Relaxed point defects in Ba2TeI3 (P-1)

Each is one defect in a periodic cell, named by the atoms that it adds and removes. Nearby atoms may have rearranged, and its site needn't be the most stable one. Unless it was free, the lattice is the bulk crystal's, which may come from another functional.

One interstitial H atom (Ba16HI24Te8, charge +1), relaxed in r2SCAN+rVV10:
49
Lattice="-8.7504 10.49 -0.7384 8.9912 0.9368 -10.6471 -9.0069 0.5129 -10.6734" pbc="T T T"
Ba -6.634 8.072 -20.441
I -8.911 10.797 -20.288
I -5.172 5.57 -18.159
Ba -2.125 7.302 -17.775
Ba -2.342 1.918 -17.369
Te -7.801 8.016 -17.038
Te 0.933 3.165 -16.521
Te -9.754 9.793 -16.121
Te -1.15 4.776 -15.608
Ba -6.401 10.519 -15.218
H 0.863 2.336 -15.048
Ba -6.694 5.411 -14.948
I -3.615 7.128 -14.519
I -3.711 1.773 -14.131
I 5.249 1.945 -14.122
I -8.671 7.121 -12.691
I 0.231 7.38 -12.607
Ba -10.977 9.759 -12.65
Ba -1.999 10.029 -12.528
I 0.243 1.997 -12.444
I -14.55 9.602 -12.224
Ba -2.149 4.641 -12.126
I -5.514 9.819 -12.052
I -5.662 4.539 -11.761
I 3.322 4.773 -11.77
I -12.072 7.261 -10.268
I -3.077 7.445 -10.162
I -3.159 2.038 -9.908
I 5.754 2.322 -9.871
Ba -6.629 7.286 -9.744
I -8.918 9.95 -9.707
Ba -6.654 1.92 -9.582
Ba 2.244 2.188 -9.432
I -0.053 4.788 -9.292
I -9.053 4.47 -9.184
I -5.077 10.207 -7.877
I -14.111 10.057 -7.842
I -5.177 4.714 -7.443
Ba -2.074 6.455 -7.036
Ba -2.207 1.133 -6.711
Te -7.839 7.39 -6.333
Te 1.064 2.213 -5.99
Te -9.868 9.044 -5.365
Te -0.974 3.849 -5.007
Ba -6.562 10.134 -4.685
Ba -6.664 4.959 -4.199
I -3.522 6.403 -3.848
I 0.19 1.313 -1.698
Ba -2.124 3.916 -1.539

One interstitial H atom (Ba16HI24Te8, charge -1), loosely relaxed in r2SCAN+rVV10:
49
Lattice="-8.7504 10.49 -0.7384 8.9912 0.9368 -10.6471 -9.0069 0.5129 -10.6734" pbc="T T T"
Ba -6.63 8.048 -20.492
I -8.966 10.667 -20.349
I -5.272 11.023 -18.584
I -5.168 5.621 -18.205
Ba -2.106 7.529 -17.819
Ba -2.197 1.904 -17.37
Te -7.81 8.073 -17.029
Te 1.032 2.963 -16.648
Te -9.868 9.72 -16.096
Te -0.999 4.693 -15.749
Ba -6.582 10.824 -15.346
Ba -6.735 5.431 -15.028
I -3.634 7.134 -14.556
I -3.658 1.777 -14.154
I 5.283 1.904 -14.121
I -8.704 7.134 -12.778
I 0.293 7.307 -12.679
Ba -11.023 9.762 -12.601
Ba -2.009 9.954 -12.546
I 0.168 2.014 -12.383
Ba -2.137 4.635 -12.284
I -14.568 9.701 -12.174
I -5.53 9.863 -12.179
I -5.665 4.528 -11.85
I 3.307 4.689 -11.824
I -12.146 7.146 -10.434
I -3.093 7.396 -10.238
I -3.189 2.078 -9.857
I 5.806 2.315 -9.871
Ba -6.627 7.305 -9.825
I -8.814 9.973 -9.828
Ba 2.275 2.189 -9.455
Ba -6.76 2.045 -9.448
I -0.037 4.804 -9.354
I -9.082 4.677 -9.341
I -4.998 10.209 -7.904
H -11.333 8.854 -7.828
I -5.191 4.856 -7.554
Ba -2.06 6.41 -7.08
Ba -2.226 0.721 -6.725
Te -7.699 7.376 -6.285
Te 1.081 2.165 -6.032
Te -0.999 3.765 -5.099
Te -9.635 9.003 -5.13
Ba -6.483 10.154 -4.668
Ba -6.695 4.73 -4.324
I -3.602 6.365 -3.91
I 0.211 1.329 -1.668
Ba -2.139 3.877 -1.64

One interstitial H atom (Ba16HI24Te8, atomic moments summing to 0.6 μB), loosely relaxed in r2SCAN+rVV10:
49
Lattice="-8.7504 10.49 -0.7384 8.9912 0.9368 -10.6471 -9.0069 0.5129 -10.6734" pbc="T T T"
Ba -6.61 8.037 -20.457
I -8.9 10.754 -20.272
I -5.171 5.581 -18.204
Ba -2.138 7.38 -17.756
Ba -2.171 2.044 -17.309
Te -7.879 8.048 -17.088
Te 1.267 2.929 -16.444
Te -9.826 9.786 -16.109
Te -1.257 4.879 -15.571
Ba -6.36 10.493 -15.256
H 0.642 2.251 -15.02
Ba -6.672 5.498 -15.006
I -3.982 7.727 -14.711
I -3.654 1.71 -14.103
I 5.301 1.946 -14.104
I -8.642 7.154 -12.728
I 0.196 7.411 -12.59
Ba -10.996 9.713 -12.614
Ba -2.05 10.052 -12.531
I 0.2 1.925 -12.36
Ba -2.124 4.589 -12.194
I -14.544 9.601 -12.183
I -5.559 9.956 -11.951
I -5.641 4.517 -11.835
I 3.279 4.723 -11.805
I -12.05 7.126 -10.368
I -3.118 7.412 -10.231
I -3.201 2.019 -9.878
I 5.806 2.358 -9.835
Ba -6.633 7.287 -9.778
I -8.957 9.906 -9.644
Ba -6.679 1.88 -9.482
Ba 2.27 2.235 -9.348
I -0.1 4.782 -9.29
I -9.022 4.519 -9.237
I -13.807 9.654 -7.857
I -4.971 10.27 -7.833
I -5.216 4.704 -7.47
Ba -2.131 6.492 -7.055
Ba -2.196 1.136 -6.682
Te -7.776 7.42 -6.353
Te 1.084 2.235 -5.958
Te -9.782 9.07 -5.345
Te -0.96 3.887 -5.015
Ba -6.511 10.137 -4.668
Ba -6.817 4.897 -4.233
I -3.596 6.359 -3.869
I 0.224 1.286 -1.66
Ba -2.124 3.862 -1.588
